Relaxed structures from a DFT study of Ni on Si's site paired with one Si vacancy in NiSi (Pnma)

They can include metastable forms and reference structures, such as a clean host or a free molecule. Learned potentials proposed many of the starting structures, and made any amorphous part.

A periodic cell (Ni49Si46), relaxed in r2SCAN:
95
Lattice="0 0 -11.1402 0 10.0322 -5.5701 10.2218 0 5.5701" pbc="T T T"
Si 1.648 5.859 -13.481
Si 1.612 9.259 -13.401
Ni 0.052 4.253 -12.91
Ni 0.036 7.585 -12.83
Ni 2.593 7.541 -12.192
Si 4.152 5.827 -11.618
Si 4.179 9.225 -11.6
Si 0.916 0.826 -10.703
Si 0.916 4.188 -10.703
Si 0.922 7.535 -10.666
Si 6.008 7.542 -10.681
Ni 2.507 2.507 -10.073
Ni 2.507 5.845 -10.066
Ni 7.606 5.886 -10.089
Ni 2.501 9.182 -10.078
Ni 7.64 9.212 -10.085
Ni 5.041 2.507 -9.415
Ni 5.057 5.864 -9.409
Ni 5.079 9.221 -9.413
Ni 10.192 9.198 -9.406
Si 3.453 0.832 -8.775
Si 3.453 4.182 -8.775
Si 3.456 7.535 -8.817
Si 8.56 7.571 -8.783
Si 6.802 2.507 -7.955
Si 1.625 2.507 -7.857
Si 6.779 5.865 -7.905
Si 1.648 9.187 -7.911
Si 6.74 9.228 -7.877
Si 1.612 5.788 -7.831
Ni 5.198 0.822 -7.329
Ni 5.199 4.192 -7.329
Ni 0.036 7.462 -7.26
Ni 5.14 7.528 -7.299
Ni 0.016 0.913 -7.236
Ni 0.016 4.102 -7.235
Ni 7.751 0.843 -6.676
Ni 7.751 4.171 -6.676
Ni 2.573 0.868 -6.599
Ni 2.574 4.146 -6.599
Ni 2.593 7.506 -6.622
Ni 7.707 7.565 -6.611
Si 4.251 2.507 -6.078
Si 9.354 2.507 -6.113
Si 4.179 5.822 -6.03
Si 9.305 5.886 -6.042
Si 4.152 9.22 -6.048
Si 9.417 9.305 -5.92
Si 6.069 0.84 -5.14
Si 6.069 4.175 -5.14
Si 0.922 7.511 -5.097
Si 6.008 7.505 -5.111
Ni 2.649 2.507 -4.577
Ni 0.589 1.208 -4.489
Ni 7.671 2.507 -4.537
Ni 0.589 3.805 -4.489
Ni 7.64 5.834 -4.515
Ni 2.5 5.865 -4.508
Ni 2.507 9.201 -4.496
Ni 7.606 9.16 -4.519
Ni 5.131 2.507 -3.864
Ni 10.195 2.507 -3.873
Ni 5.079 5.826 -3.843
Ni 10.192 5.848 -3.836
Ni 10.123 9.049 -3.756
Ni 5.057 9.182 -3.839
Si 3.429 0.86 -3.323
Si 3.429 4.155 -3.324
Si 8.611 0.849 -3.217
Si 8.611 4.165 -3.217
Si 3.456 7.511 -3.247
Si 8.56 7.476 -3.213
Si 1.394 2.507 -2.626
Si 6.767 2.507 -2.318
Si 6.739 5.818 -2.307
Si 6.779 9.181 -2.336
Ni 0.052 0.761 -1.77
Ni 5.113 0.847 -1.758
Ni 5.113 4.167 -1.759
Ni 5.14 7.519 -1.729
Ni 2.56 0.909 -1.114
Ni 2.56 4.105 -1.114
Ni 7.718 0.846 -1.031
Ni 7.718 4.169 -1.031
Ni 7.707 7.481 -1.041
Si 4.174 2.507 -0.469
Si 9.305 9.161 -0.472
Si 9.416 5.742 -0.351
Si 9.438 2.507 -0.201
Si 5.998 0.818 0.447
Si 5.998 4.197 0.447
Ni 7.553 2.507 1.021
Ni 10.123 5.997 1.814
Si 8.67 0.851 2.183
Si 8.67 4.163 2.183

A periodic cell (Ni49Si46), relaxed in r2SCAN:
95
Lattice="0 0 -11.1402 0 10.0322 -5.5701 10.2218 0 5.5701" pbc="T T T"
Si 1.644 5.843 -13.464
Si 1.619 9.235 -13.423
Ni 0.043 7.534 -12.852
Ni 0.051 4.258 -12.799
Ni 2.597 7.53 -12.202
Si 4.201 5.842 -11.604
Si 4.187 9.224 -11.614
Si 0.908 0.842 -10.693
Si 0.918 4.197 -10.682
Si 0.915 7.527 -10.671
Si 6.025 7.528 -10.682
Ni 2.516 2.505 -10.086
Ni 2.524 5.85 -10.083
Ni 7.57 5.879 -10.109
Ni 2.515 9.151 -10.09
Ni 7.645 9.161 -10.099
Ni 5.066 2.495 -9.414
Ni 5.085 5.849 -9.403
Ni 5.072 9.205 -9.424
Ni 10.195 9.179 -9.42
Si 3.464 0.836 -8.789
Si 3.479 4.174 -8.807
Si 3.478 7.523 -8.814
Si 8.603 7.466 -8.823
Si 6.878 2.556 -7.974
Si 1.627 2.497 -7.881
Si 1.637 5.827 -7.883
Si 6.843 5.83 -7.911
Si 1.633 9.19 -7.92
Si 6.75 9.187 -7.925
Ni 0.022 0.874 -7.34
Ni 5.197 0.856 -7.322
Ni 0.027 4.149 -7.272
Ni 5.195 4.179 -7.318
Ni 0.032 7.467 -7.261
Ni 5.168 7.51 -7.309
Ni 7.731 0.824 -6.651
Ni 2.591 0.857 -6.612
Ni 2.585 4.168 -6.617
Ni 7.698 4.182 -6.6
Ni 2.588 7.511 -6.62
Ni 7.73 7.588 -6.617
Si 4.234 2.508 -6.058
Si 9.295 2.55 -6.102
Si 4.166 9.197 -6.056
Si 4.214 5.841 -6.044
Si 9.27 5.863 -6.044
Si 9.455 9.31 -5.937
Si 6.061 0.824 -5.13
Si 6.048 4.173 -5.108
Si 0.911 7.475 -5.085
Si 6.035 7.533 -5.121
Si 0.893 4.114 -5.031
Ni 0.721 0.993 -4.907
Ni 7.648 2.492 -4.518
Ni 2.595 2.599 -4.546
Ni 2.539 5.829 -4.521
Ni 7.625 5.86 -4.496
Ni 2.507 9.194 -4.511
Ni 7.628 9.204 -4.533
Ni 5.116 2.489 -3.852
Ni 10.184 2.521 -3.863
Ni 5.091 5.856 -3.839
Ni 10.178 5.859 -3.826
Ni 5.057 9.195 -3.849
Ni 10.119 9.063 -3.745
Si 8.594 0.817 -3.265
Si 3.393 0.857 -3.344
Si 3.462 7.515 -3.251
Si 3.504 4.178 -3.238
Si 8.584 4.171 -3.238
Si 8.555 7.503 -3.224
Si 1.576 2.55 -2.447
Si 6.766 9.22 -2.36
Si 6.77 2.47 -2.315
Si 6.758 5.845 -2.293
Ni 5.106 0.829 -1.773
Ni 0.036 0.841 -1.75
Ni 5.17 4.166 -1.725
Ni 5.151 7.53 -1.735
Ni 7.713 0.78 -1.084
Ni 2.566 0.869 -1.099
Ni 2.612 4.16 -1.059
Ni 7.702 7.553 -1.069
Ni 7.718 4.144 -1.042
Si 4.193 2.498 -0.467
Si 9.329 9.186 -0.478
Si 9.288 5.813 -0.409
Si 9.365 2.442 -0.318
Si 6.01 0.809 0.423
Si 6.048 4.174 0.482
Ni 7.524 2.448 0.979
Ni 10.178 5.816 1.742
Ni 9.889 2.829 1.956
Si 8.673 0.87 2.205

A periodic cell (Ni49Si46), relaxed in r2SCAN:
95
Lattice="0 0 -11.1402 0 10.0322 -5.5701 10.2218 0 5.5701" pbc="T T T"
Si 1.644 5.848 -13.451
Si 1.64 9.222 -13.454
Ni 0.037 7.555 -12.867
Ni 0.035 4.218 -12.841
Ni 2.598 7.522 -12.208
Si 4.202 5.826 -11.591
Si 4.203 9.19 -11.622
Si 0.92 0.835 -10.704
Si 0.921 4.186 -10.68
Si 0.906 7.549 -10.686
Si 6.019 7.51 -10.673
Ni 2.525 2.502 -10.1
Ni 7.622 5.84 -10.08
Ni 2.515 5.851 -10.087
Ni 2.545 9.104 -10.101
Ni 7.626 9.196 -10.087
Ni 5.02 2.527 -9.386
Ni 5.08 5.825 -9.406
Ni 5.081 9.185 -9.437
Ni 10.188 9.188 -9.429
Si 3.497 0.835 -8.831
Si 3.479 4.175 -8.82
Si 8.557 4.203 -8.787
Si 3.485 7.508 -8.81
Si 8.578 7.534 -8.813
Si 1.639 2.481 -7.884
Si 6.75 2.49 -7.943
Si 1.644 5.854 -7.881
Si 6.761 5.878 -7.87
Si 1.642 9.193 -7.934
Si 6.71 9.251 -7.863
Ni 0.048 0.835 -7.397
Ni 5.176 0.835 -7.318
Ni 0.036 4.148 -7.297
Ni 5.157 4.213 -7.285
Ni 0.035 7.483 -7.27
Ni 5.154 7.527 -7.306
Ni 2.638 0.835 -6.656
Ni 7.708 0.835 -6.642
Ni 2.597 4.18 -6.638
Ni 7.697 4.176 -6.616
Ni 2.613 7.549 -6.622
Ni 7.72 7.59 -6.627
Si 4.203 2.512 -6.051
Si 9.305 2.504 -6.05
Si 4.202 5.876 -6.021
Si 9.294 5.882 -6.031
Si 4.275 9.272 -6.008
Si 9.406 9.329 -5.936
Ni 0.812 0.834 -5.051
Si 6.031 0.835 -5.12
Si 0.906 4.153 -5.116
Si 6.019 4.192 -5.103
Si 0.921 7.516 -5.11
Si 6.023 7.585 -5.107
Ni 7.625 2.506 -4.517
Ni 2.545 2.598 -4.53
Ni 2.515 5.851 -4.516
Ni 7.623 5.861 -4.51
Ni 7.633 9.139 -4.51
Ni 2.525 9.2 -4.53
Ni 5.081 2.517 -3.867
Ni 10.188 2.514 -3.859
Ni 5.08 5.877 -3.836
Ni 10.185 5.861 -3.835
Ni 5.02 9.175 -3.816
Ni 10.124 9.066 -3.737
Si 3.39 0.835 -3.372
Si 8.569 0.835 -3.24
Si 3.485 4.194 -3.24
Si 8.578 4.168 -3.243
Si 3.479 7.528 -3.25
Si 8.556 7.499 -3.217
Si 1.642 2.509 -2.364
Si 6.75 9.212 -2.373
Si 6.709 2.451 -2.293
Si 6.761 5.824 -2.3
Ni 0.021 0.835 -1.768
Ni 5.067 0.835 -1.839
Ni 5.154 4.175 -1.736
Ni 5.157 7.489 -1.715
Ni 2.593 0.835 -1.092
Ni 7.701 0.835 -1.063
Ni 7.719 4.112 -1.057
Ni 2.613 4.152 -1.051
Ni 7.697 7.526 -1.046
Si 9.294 5.82 -0.46
Si 9.305 9.198 -0.48
Si 4.276 2.429 -0.438
Si 9.406 2.373 -0.366
Si 6.023 4.117 0.463
Ni 7.633 2.563 1.061
Ni 10.185 5.842 1.735
Ni 10.124 2.636 1.833
Si 8.614 0.835 2.183

A periodic cell (Ni49Si46), relaxed in r2SCAN:
95
Lattice="0 0 -11.1402 0 10.0322 -5.5701 10.2218 0 5.5701" pbc="T T T"
Si 1.652 5.853 -13.462
Si 1.623 9.227 -13.443
Ni 0.037 7.539 -12.864
Ni 0.033 4.219 -12.844
Ni 2.595 7.541 -12.21
Si 4.198 5.862 -11.616
Si 4.205 9.245 -11.611
Si 0.929 0.848 -10.688
Si 0.925 4.181 -10.683
Si 0.92 7.536 -10.675
Si 6.016 7.545 -10.697
Ni 2.528 2.506 -10.079
Ni 2.523 5.842 -10.092
Ni 7.619 5.863 -10.082
Ni 2.536 9.136 -10.089
Ni 7.616 9.216 -10.104
Ni 5.064 2.498 -9.411
Ni 5.073 5.88 -9.432
Ni 5.082 9.191 -9.412
Ni 10.191 9.192 -9.429
Si 3.481 0.843 -8.768
Si 3.482 4.167 -8.784
Si 8.533 4.21 -8.782
Si 3.473 7.517 -8.817
Si 8.587 7.54 -8.823
Si 6.731 2.495 -7.888
Si 1.631 5.843 -7.902
Si 6.74 5.871 -7.875
Si 1.647 9.188 -7.932
Si 6.752 9.207 -7.902
Si 1.674 2.487 -7.788
Ni 0.018 0.846 -7.396
Ni 5.22 0.801 -7.342
Ni 0.026 4.158 -7.297
Ni 5.201 4.201 -7.334
Ni 0.029 7.487 -7.275
Ni 5.152 7.515 -7.305
Ni 2.616 0.784 -6.633
Ni 7.712 0.838 -6.631
Ni 2.589 4.239 -6.646
Ni 7.684 4.173 -6.609
Ni 2.592 7.499 -6.625
Ni 7.73 7.56 -6.625
Si 9.313 2.515 -6.032
Si 4.212 5.806 -6.043
Si 9.289 5.865 -6.024
Si 4.18 9.189 -6.048
Si 9.432 9.3 -5.956
Si 5.953 0.89 -5.156
Ni 0.786 0.867 -5.059
Si 0.924 4.139 -5.119
Si 5.924 4.11 -5.14
Si 0.917 7.506 -5.101
Si 6.037 7.512 -5.128
Ni 7.611 2.513 -4.526
Ni 2.555 2.585 -4.538
Ni 2.525 5.825 -4.514
Ni 7.603 5.81 -4.514
Ni 2.518 9.206 -4.516
Ni 7.629 9.19 -4.528
Ni 5.067 9.167 -3.871
Ni 5.104 2.486 -3.797
Ni 10.215 2.521 -3.833
Ni 5.081 5.866 -3.835
Ni 10.177 5.853 -3.838
Ni 10.116 9.072 -3.747
Si 3.435 0.863 -3.386
Si 8.572 0.846 -3.274
Si 3.523 4.153 -3.281
Si 3.463 7.522 -3.257
Si 8.58 4.158 -3.24
Si 8.55 7.483 -3.239
Si 1.647 2.515 -2.403
Si 6.745 2.489 -2.309
Si 6.752 5.835 -2.304
Si 6.756 9.204 -2.345
Ni 5.112 0.814 -1.75
Ni 0.049 0.841 -1.742
Ni 5.154 4.185 -1.715
Ni 5.154 7.544 -1.743
Ni 2.587 0.843 -1.098
Ni 7.71 0.828 -1.056
Ni 2.603 4.17 -1.072
Ni 7.705 7.529 -1.054
Ni 7.715 4.146 -1.042
Si 4.194 2.494 -0.472
Si 9.304 5.823 -0.452
Si 9.311 9.199 -0.476
Si 9.411 2.411 -0.375
Si 6.021 0.821 0.449
Si 6.024 4.184 0.471
Ni 7.609 2.512 1.053
Ni 10.181 5.829 1.739
Ni 10.091 2.649 1.836
Si 8.642 0.842 2.27

A periodic cell (Ni49Si46), relaxed in r2SCAN:
95
Lattice="0 0 -11.1402 0 10.0322 -5.5701 10.2218 0 5.5701" pbc="T T T"
Si 1.629 9.198 -13.458
Ni 0.054 7.517 -12.863
Ni 0.046 4.232 -12.832
Ni 2.594 7.534 -12.203
Si 4.17 5.815 -11.65
Si 4.202 9.2 -11.613
Si 0.918 0.828 -10.68
Si 0.921 4.199 -10.654
Si 0.92 7.55 -10.676
Si 6.004 7.527 -10.682
Ni 2.518 2.491 -10.071
Ni 2.526 5.877 -10.075
Ni 7.617 5.852 -10.083
Ni 2.538 9.148 -10.096
Ni 7.638 9.181 -10.102
Ni 5.066 2.508 -9.431
Ni 5.072 5.843 -9.425
Ni 5.082 9.226 -9.421
Ni 10.187 9.167 -9.432
Si 3.473 0.822 -8.816
Si 3.467 4.179 -8.824
Si 8.551 4.212 -8.774
Si 3.488 7.536 -8.821
Si 8.593 7.518 -8.81
Si 1.638 9.21 -7.951
Si 1.64 2.472 -7.861
Si 6.752 2.51 -7.908
Si 1.658 5.857 -7.88
Si 6.742 5.866 -7.875
Si 6.748 9.217 -7.898
Ni 0.03 0.829 -7.405
Ni 5.169 0.84 -7.315
Ni 0.054 4.16 -7.29
Ni 5.146 4.181 -7.299
Ni 0.036 7.482 -7.272
Ni 5.153 7.53 -7.302
Ni 2.621 0.805 -6.657
Ni 7.727 0.844 -6.642
Ni 2.603 4.176 -6.632
Ni 7.675 4.184 -6.593
Ni 2.601 7.556 -6.646
Ni 7.728 7.565 -6.623
Si 4.184 2.506 -6.01
Si 9.323 2.528 -6.046
Si 4.19 5.848 -6
Si 9.302 5.873 -6.016
Si 4.193 9.208 -6.041
Si 9.433 9.296 -5.957
Ni 0.771 0.843 -5.063
Si 6.054 0.837 -5.131
Si 0.929 4.168 -5.102
Si 0.936 7.493 -5.107
Si 6.046 7.528 -5.116
Si 5.967 4.17 -5.035
Ni 7.646 2.52 -4.531
Ni 2.512 2.621 -4.524
Ni 2.477 5.831 -4.538
Ni 7.631 5.836 -4.51
Ni 2.517 9.176 -4.518
Ni 7.631 9.204 -4.524
Ni 5.085 2.431 -3.863
Ni 10.199 2.515 -3.851
Ni 5.087 5.908 -3.852
Ni 10.191 5.874 -3.822
Ni 5.074 9.182 -3.849
Ni 10.104 9.069 -3.738
Si 8.573 0.838 -3.275
Si 3.384 0.893 -3.349
Si 3.458 7.466 -3.266
Si 8.602 4.172 -3.238
Si 8.542 7.488 -3.22
Si 1.706 2.576 -2.369
Si 6.732 2.511 -2.339
Si 1.723 5.8 -2.349
Si 6.735 5.802 -2.309
Si 6.762 9.205 -2.332
Ni 5.105 0.85 -1.761
Ni 0.06 0.861 -1.737
Ni 5.134 4.162 -1.736
Ni 5.147 7.509 -1.737
Ni 2.578 0.825 -1.073
Ni 7.714 0.847 -1.064
Ni 7.746 4.129 -1.047
Ni 2.563 4.182 -1.005
Ni 7.698 7.511 -1.048
Si 4.151 2.527 -0.507
Si 9.32 9.192 -0.488
Si 9.439 2.407 -0.373
Si 9.303 5.822 -0.45
Si 6.021 0.838 0.439
Si 6.021 4.171 0.421
Ni 7.625 2.518 1.047
Ni 10.188 5.835 1.747
Ni 10.132 2.653 1.845
Si 8.663 0.853 2.264

A periodic cell (Ni49Si46), relaxed in r2SCAN:
95
Lattice="0 0 -11.1402 0 10.0322 -5.5701 10.2218 0 5.5701" pbc="T T T"
Si 1.639 9.218 -13.439
Ni 0.036 4.231 -12.844
Ni 0.04 7.571 -12.842
Ni 2.598 7.512 -12.207
Si 4.193 5.834 -11.607
Si 4.188 9.207 -11.612
Si 0.924 0.818 -10.678
Si 0.908 4.199 -10.673
Si 0.925 7.547 -10.678
Si 6.018 7.523 -10.677
Ni 2.509 2.512 -10.075
Ni 2.517 5.848 -10.078
Ni 7.624 5.859 -10.088
Ni 2.535 9.13 -10.09
Ni 7.629 9.186 -10.093
Ni 5.069 2.503 -9.417
Ni 5.075 5.844 -9.409
Ni 5.081 9.207 -9.415
Ni 10.193 9.165 -9.421
Si 3.453 0.837 -8.801
Si 3.464 4.174 -8.794
Si 8.557 4.226 -8.796
Si 3.473 7.513 -8.807
Si 8.597 7.528 -8.808
Si 6.773 2.5 -7.916
Si 1.616 5.812 -7.853
Si 6.755 5.871 -7.875
Si 1.644 9.173 -7.926
Si 6.751 9.227 -7.887
Si 1.599 2.517 -7.832
Ni 0.03 0.831 -7.373
Ni 5.168 0.846 -7.31
Ni 0.017 4.163 -7.328
Ni 5.172 4.175 -7.308
Ni 0.027 7.477 -7.27
Ni 5.153 7.529 -7.298
Ni 7.727 0.834 -6.642
Ni 2.603 0.851 -6.631
Ni 2.593 4.175 -6.644
Ni 7.711 4.181 -6.618
Ni 2.591 7.505 -6.622
Ni 7.722 7.57 -6.618
Si 9.333 2.502 -6.066
Si 4.178 2.52 -6.023
Si 4.187 5.831 -6.027
Si 9.303 5.89 -6.03
Si 4.184 9.21 -6.046
Si 9.424 9.309 -5.934
Si 6.038 0.843 -5.122
Si 6.028 4.17 -5.109
Si 0.903 7.454 -5.094
Si 6.029 7.526 -5.106
Ni 0.759 0.866 -5
Ni 2.494 2.539 -4.537
Ni 7.651 2.506 -4.534
Ni 7.626 5.841 -4.515
Ni 2.526 5.896 -4.508
Ni 2.518 9.179 -4.518
Ni 7.623 9.202 -4.519
Ni 10.195 2.5 -3.871
Ni 5.091 2.502 -3.845
Ni 5.089 5.845 -3.835
Ni 10.183 5.887 -3.842
Ni 5.075 9.212 -3.847
Ni 10.109 9.044 -3.731
Si 8.588 0.831 -3.263
Si 3.392 0.852 -3.346
Si 3.429 4.178 -3.319
Si 8.6 4.17 -3.254
Si 3.48 7.522 -3.248
Si 8.538 7.489 -3.215
Si 1.618 2.528 -2.399
Si 1.634 5.85 -2.36
Si 6.758 2.497 -2.329
Si 6.756 5.813 -2.299
Si 6.763 9.199 -2.325
Ni 5.106 0.847 -1.767
Ni 5.126 4.164 -1.759
Ni 0.052 0.794 -1.726
Ni 5.155 7.519 -1.732
Ni 2.574 0.845 -1.087
Ni 7.739 0.862 -1.056
Ni 7.746 4.132 -1.051
Ni 2.582 4.18 -1.062
Ni 7.71 7.495 -1.042
Si 4.173 2.507 -0.47
Si 9.316 9.166 -0.463
Si 9.378 5.766 -0.412
Si 9.537 2.487 -0.349
Si 6.039 0.848 0.434
Si 6.033 4.171 0.441
Ni 7.637 2.524 1.04
Ni 10.129 5.855 1.772
Ni 10.058 2.649 1.86
Si 8.682 0.844 2.243

A periodic cell (Ni49Si46), relaxed in r2SCAN:
95
Lattice="0 0 -11.1402 0 10.0322 -5.5701 10.2218 0 5.5701" pbc="T T T"
Si 1.638 5.87 -13.453
Si 1.648 9.262 -13.428
Ni 0.038 7.562 -12.857
Ni 0.04 4.217 -12.833
Ni 2.597 7.535 -12.2
Si 4.204 5.855 -11.605
Si 4.158 9.227 -11.617
Si 0.907 7.531 -10.672
Si 6.011 7.523 -10.669
Si 0.951 0.861 -10.644
Si 0.944 4.163 -10.643
Ni 2.543 2.509 -10.138
Ni 2.522 5.865 -10.092
Ni 7.619 5.854 -10.079
Ni 2.522 9.097 -10.072
Ni 7.632 9.194 -10.102
Ni 5.055 2.498 -9.422
Ni 5.062 5.823 -9.405
Ni 5.071 9.205 -9.421
Ni 10.2 9.191 -9.429
Si 3.382 0.892 -8.781
Si 3.396 4.122 -8.794
Si 8.556 4.2 -8.79
Si 3.478 7.5 -8.798
Si 8.594 7.531 -8.816
Si 6.763 2.495 -7.921
Si 1.651 5.783 -7.881
Si 6.748 5.866 -7.874
Si 1.631 9.167 -7.912
Si 6.753 9.22 -7.906
Ni 0.037 0.795 -7.392
Ni 5.159 0.844 -7.322
Ni 0.035 4.196 -7.281
Ni 5.147 4.168 -7.313
Ni 0.032 7.459 -7.272
Ni 5.159 7.527 -7.297
Ni 7.724 0.835 -6.635
Ni 2.642 0.859 -6.62
Ni 2.651 4.185 -6.607
Ni 7.7 4.177 -6.617
Ni 2.595 7.492 -6.623
Ni 7.722 7.567 -6.622
Si 4.176 2.499 -6.045
Si 9.324 2.512 -6.025
Si 4.192 5.846 -6.035
Si 9.306 5.875 -6.023
Si 4.184 9.197 -6.04
Si 9.43 9.312 -5.945
Ni 0.793 0.85 -5.078
Si 6.03 0.836 -5.129
Si 0.938 4.153 -5.144
Si 6.011 4.17 -5.111
Si 0.91 7.504 -5.104
Si 6.036 7.54 -5.1
Ni 7.615 2.51 -4.533
Ni 2.534 2.58 -4.516
Ni 7.624 5.835 -4.511
Ni 2.521 5.875 -4.495
Ni 2.519 9.179 -4.522
Ni 7.628 9.204 -4.524
Ni 10.193 2.513 -3.871
Ni 5.068 2.494 -3.85
Ni 10.187 5.842 -3.833
Ni 5.078 5.859 -3.837
Ni 5.055 9.229 -3.845
Ni 10.116 9.07 -3.737
Si 3.382 0.823 -3.34
Si 8.592 0.85 -3.267
Si 8.602 4.146 -3.235
Si 3.474 4.197 -3.245
Si 3.471 7.543 -3.234
Si 8.553 7.492 -3.228
Si 1.64 2.52 -2.353
Si 6.736 2.486 -2.333
Si 6.758 5.824 -2.304
Si 6.756 9.215 -2.34
Ni 5.102 0.825 -1.771
Ni 0.053 0.838 -1.728
Ni 5.149 4.176 -1.736
Ni 5.156 7.541 -1.73
Ni 2.58 0.819 -1.091
Ni 7.707 0.843 -1.063
Ni 2.595 4.201 -1.063
Ni 7.715 4.127 -1.049
Ni 7.694 7.525 -1.049
Si 9.472 2.412 -0.451
Si 4.182 2.496 -0.491
Si 9.291 5.816 -0.45
Si 9.328 9.184 -0.476
Si 6.024 0.843 0.436
Si 6.029 4.162 0.459
Ni 7.648 2.506 1.027
Ni 10.185 5.823 1.737
Ni 10.126 2.646 1.815
Si 8.662 0.846 2.269

A periodic cell (Ni49Si46), relaxed in r2SCAN:
95
Lattice="0 0 -11.1402 0 10.0322 -5.5701 10.2218 0 5.5701" pbc="T T T"
Si 1.643 5.882 -13.472
Si 1.719 9.281 -13.488
Ni 0.056 7.579 -12.864
Ni 0.034 4.231 -12.841
Ni 2.596 7.523 -12.2
Si 4.207 5.852 -11.61
Si 4.157 9.241 -11.642
Si 0.941 0.835 -10.666
Si 0.924 4.194 -10.682
Si 0.92 7.533 -10.678
Si 6.004 7.53 -10.678
Ni 2.462 2.53 -10.118
Ni 2.523 5.835 -10.088
Ni 7.624 5.865 -10.081
Ni 2.533 9.113 -10.075
Ni 7.63 9.194 -10.101
Ni 5.079 2.557 -9.427
Ni 5.079 5.828 -9.41
Ni 5.071 9.21 -9.428
Ni 10.195 9.184 -9.423
Si 3.459 4.121 -8.827
Si 8.54 4.207 -8.789
Si 3.484 7.501 -8.818
Si 8.593 7.542 -8.809
Si 1.718 2.421 -7.917
Si 6.748 2.472 -7.914
Si 1.643 5.82 -7.902
Si 6.75 5.875 -7.866
Si 1.646 9.172 -7.915
Si 6.737 9.224 -7.902
Ni 0.048 0.834 -7.401
Ni 5.152 0.835 -7.305
Ni 0.056 4.123 -7.294
Ni 5.147 4.157 -7.301
Ni 0.034 7.471 -7.271
Ni 5.152 7.54 -7.302
Ni 2.559 0.836 -6.556
Ni 7.743 0.835 -6.636
Ni 2.595 4.178 -6.63
Ni 7.695 4.173 -6.617
Ni 2.599 7.487 -6.645
Ni 7.729 7.577 -6.623
Si 4.157 2.462 -6.071
Si 9.325 2.512 -6.044
Si 4.207 5.85 -6.04
Si 9.299 5.89 -6.034
Si 4.174 9.212 -6.002
Si 9.437 9.313 -5.946
Si 6.029 0.835 -5.152
Si 0.92 4.169 -5.107
Si 6.004 4.172 -5.108
Si 0.924 7.508 -5.112
Si 6.044 7.534 -5.118
Ni 0.74 0.834 -5.022
Ni 7.63 2.508 -4.531
Ni 2.532 2.589 -4.505
Ni 7.624 5.836 -4.511
Ni 2.523 5.867 -4.518
Ni 2.463 9.171 -4.548
Ni 7.641 9.199 -4.525
Ni 5.071 2.492 -3.857
Ni 10.194 2.517 -3.853
Ni 5.079 9.145 -3.857
Ni 5.079 5.874 -3.84
Ni 10.177 5.857 -3.835
Ni 10.124 9.041 -3.726
Si 3.389 0.835 -3.331
Si 8.577 0.835 -3.257
Si 3.459 7.58 -3.257
Si 3.484 4.201 -3.248
Si 8.594 4.16 -3.239
Si 8.539 7.495 -3.219
Si 1.646 2.53 -2.345
Si 6.737 2.478 -2.332
Si 6.749 5.827 -2.296
Si 6.748 9.23 -2.344
Ni 5.103 0.835 -1.756
Ni 0.061 0.835 -1.733
Ni 5.152 4.162 -1.732
Ni 5.147 7.545 -1.731
Ni 2.586 0.835 -1.071
Ni 7.729 4.125 -1.053
Ni 2.599 4.215 -1.075
Ni 7.687 0.835 -1.039
Ni 7.695 7.529 -1.047
Si 9.298 5.812 -0.464
Si 9.324 9.19 -0.474
Si 9.438 2.389 -0.376
Si 4.174 2.49 -0.432
Si 5.983 0.835 0.515
Si 6.044 4.168 0.452
Ni 7.641 2.503 1.045
Ni 10.177 5.846 1.736
Ni 10.124 2.66 1.844
Si 8.676 0.835 2.259

A periodic cell (Ni49Si46), relaxed in r2SCAN:
95
Lattice="0 0 -11.1402 0 10.0322 -5.5701 10.2218 0 5.5701" pbc="T T T"
Si 1.656 5.808 -13.458
Si 1.627 9.199 -13.436
Ni 0.038 7.517 -12.862
Ni 0.017 4.291 -12.837
Ni 2.598 7.506 -12.202
Si 4.197 5.847 -11.605
Si 4.189 9.205 -11.606
Si 0.932 0.839 -10.718
Si 0.927 4.195 -10.713
Si 0.914 7.539 -10.676
Si 6.013 7.545 -10.665
Ni 2.509 2.509 -10.097
Ni 2.52 5.891 -10.07
Ni 7.62 5.853 -10.081
Ni 2.531 9.132 -10.091
Ni 7.631 9.199 -10.095
Ni 5.053 2.5 -9.422
Ni 5.079 5.855 -9.41
Ni 5.061 9.243 -9.415
Ni 10.193 9.189 -9.422
Si 3.454 0.823 -8.82
Si 3.465 4.192 -8.838
Si 8.56 4.185 -8.792
Si 3.482 7.543 -8.8
Si 8.591 7.53 -8.817
Si 1.64 2.494 -7.877
Si 6.754 2.496 -7.917
Si 1.643 5.864 -7.892
Si 6.76 5.871 -7.874
Si 1.642 9.223 -7.92
Si 6.745 9.231 -7.903
Ni 0.039 0.848 -7.373
Ni 5.16 0.83 -7.32
Ni 0.048 4.161 -7.285
Ni 5.149 4.184 -7.316
Ni 0.028 7.491 -7.269
Ni 5.162 7.545 -7.297
Ni 2.612 0.825 -6.658
Ni 2.603 4.204 -6.658
Ni 7.716 0.843 -6.638
Ni 7.689 4.176 -6.619
Ni 2.596 7.538 -6.62
Ni 7.72 7.578 -6.62
Si 4.188 2.501 -6.057
Si 9.378 2.517 -6.13
Si 4.208 5.861 -6.037
Si 9.282 5.88 -6.01
Si 4.176 9.209 -6.036
Si 9.433 9.293 -5.954
Si 6.039 0.849 -5.126
Si 0.954 4.141 -5.089
Si 6.012 4.157 -5.11
Si 0.91 7.501 -5.1
Si 6.036 7.524 -5.096
Ni 0.794 0.852 -5.013
Ni 7.664 2.512 -4.558
Ni 2.551 2.571 -4.575
Ni 7.614 5.834 -4.504
Ni 2.529 5.852 -4.523
Ni 2.514 9.159 -4.495
Ni 7.63 9.212 -4.523
Ni 5.061 2.49 -3.852
Ni 10.202 2.522 -3.865
Ni 5.065 5.822 -3.835
Ni 10.18 5.858 -3.829
Ni 5.073 9.202 -3.846
Ni 10.113 9.064 -3.742
Si 8.596 0.848 -3.27
Si 3.293 0.899 -3.294
Si 3.399 4.12 -3.211
Si 8.597 4.16 -3.239
Si 3.476 7.506 -3.237
Si 8.546 7.495 -3.226
Si 6.752 2.488 -2.35
Si 6.745 5.817 -2.3
Si 6.771 9.214 -2.337
Ni 5.103 0.844 -1.769
Ni 0.045 0.77 -1.726
Ni 5.145 4.159 -1.74
Ni 5.16 7.521 -1.731
Ni 2.628 0.806 -1.054
Ni 7.724 0.843 -1.061
Ni 7.728 4.129 -1.047
Ni 2.648 4.212 -1.023
Ni 7.694 7.517 -1.046
Si 4.157 2.497 -0.489
Si 9.304 5.823 -0.452
Si 9.309 9.187 -0.468
Si 9.447 2.416 -0.339
Si 6.021 0.844 0.431
Si 6.026 4.164 0.454
Ni 7.613 2.504 1.04
Ni 10.186 5.818 1.732
Ni 10.175 2.662 1.851
Si 8.69 0.87 2.264
